Relaxed crystal structures

UPt2Si (Cmcm), relaxed in r2SCAN:
{"group": "Cmcm", "cell": {"a": 4.111, "b": 10.139, "c": 6.833}, "sites": [["U", "4c", 0, 0.0622, 0.25], ["Pt", "8f", 0, 0.3578, 0.046], ["Si", "4c", 0, 0.7804, 0.25]]}

UPt2Si (Pnma), relaxed in r2SCAN:
{"group": "Pnma", "cell": {"a": 7.628, "b": 6.83, "c": 5.536}, "sites": [["U", "4c", 0.0375, 0.25, 0.6369], ["Pt", "8d", 0.1758, 0.0475, 0.0932], ["Si", "4c", 0.3802, 0.25, 0.3458]]}

URu2Pt (P4/mmm), relaxed in r2SCAN:
{"group": "P4/mmm", "cell": {"a": 4.099, "c": 3.827}, "sites": [["U", "1a", 0, 0, 0], ["Ru", "2e", 0, 0.5, 0.5], ["Pt", "1c", 0.5, 0.5, 0]]}

URu2Pt (P4/mmm), relaxed in r2SCAN:
{"group": "P4/mmm", "cell": {"a": 3.954, "c": 8.253}, "sites": [["U", "2g", 0, 0, 0.2344], ["Ru", "2f", 0, 0.5, 0], ["Ru", "2h", 0.5, 0.5, 0.2484], ["Pt", "2e", 0, 0.5, 0.5]]}

U2Ir3Ga (P63/mmc), relaxed in r2SCAN:
{"group": "P6_3/mmc", "cell": {"a": 5.595, "c": 7.769}, "sites": [["U", "4f", "1/3", "2/3", 0.0774], ["Ir", "6h", 0.8286, 0.6572, 0.25], ["Ga", "2a", 0, 0, 0]]}
